Relaxed structures from a DFT study of gaseous Si(allyl)Me3; name: (allyl)trimethylsilane

They can include metastable forms and fragments. An ion may have rearranged or come apart. Learned potentials proposed many of the starting structures.

The cation of Si(allyl)Me3 (6 C, 14 H and 1 Si atoms, charge +1, doublet), relaxed in ωB97X-D3(BJ):
21
pbc="F F F"
Si 0.398 0.383 0.542
C -1.532 -0.123 -0.183
C -1.247 -0.446 -1.521
C -0.98 -1.743 -1.961
H -1.774 -0.936 0.515
H -2.003 0.846 0.024
H -1.212 0.367 -2.256
H -0.794 -1.953 -3.019
H -0.971 -2.584 -1.26
C 0.999 1.735 -0.563
H 1.268 1.373 -1.566
H 1.91 2.167 -0.112
H 0.266 2.551 -0.658
C 1.379 -1.182 0.483
H 2.327 -1.007 1.02
H 1.633 -1.484 -0.544
H 0.868 -2.014 0.991
C -0.08 0.923 2.243
H -0.564 0.118 2.817
H -0.739 1.804 2.232
H 0.846 1.203 2.776

The neutral form of Si(allyl)Me2 (5 C, 11 H and 1 Si atoms, doublet), relaxed in ωB97X-D3(BJ):
17
pbc="F F F"
Si -0.187 -0.218 -0.072
C -0.062 1.057 1.323
C 1.342 1.239 0.792
C 1.694 -0.027 0.046
H -0.09 0.585 2.324
H -0.696 1.956 1.343
H 1.807 2.213 0.604
H 2.32 0.093 -0.851
H 2.152 -0.801 0.693
C -0.956 -1.885 0.287
H -2.048 -1.796 0.403
H -0.548 -2.317 1.215
H -0.759 -2.592 -0.535
C -0.883 0.509 -1.645
H -1.973 0.646 -1.569
H -0.685 -0.15 -2.506
H -0.427 1.49 -1.852

The cation of Si(allyl)Me2 (5 C, 11 H and 1 Si atoms, charge +1, singlet), relaxed in ωB97X-D3(BJ):
17
pbc="F F F"
Si -0.053 -0.306 -0.364
C 0.044 1.005 1.617
C 1.049 1.154 0.702
C 1.732 -0.026 0.083
H -0.062 0.091 2.212
H -0.59 1.853 1.893
H 1.145 2.122 0.196
H 2.469 0.224 -0.685
H 2.094 -0.777 0.797
C -0.927 -1.751 0.362
H -1.972 -1.507 0.607
H -0.422 -2.153 1.251
H -0.94 -2.541 -0.409
C -0.773 0.535 -1.826
H -1.811 0.847 -1.63
H -0.796 -0.18 -2.666
H -0.186 1.41 -2.138

The anion of Si(allyl)Me2 (5 C, 11 H and 1 Si atoms, charge -1, singlet), relaxed in ωB97X-D3(BJ):
17
pbc="F F F"
Si 1.435 -0.417 0.633
C -2.326 0.06 -0.065
C -1.302 -0.763 -0.36
C -0.319 -1.355 0.575
H -2.555 0.334 0.972
H -2.947 0.507 -0.85
H -1.125 -0.975 -1.425
H -0.09 -2.397 0.294
H -0.698 -1.359 1.612
C 0.813 1.353 1.134
H 1.648 2.073 1.048
H -0.019 1.716 0.5
H 0.477 1.373 2.186
C 1.695 -0.087 -1.271
H 1.778 -1.036 -1.833
H 2.646 0.456 -1.421
H 0.889 0.517 -1.731
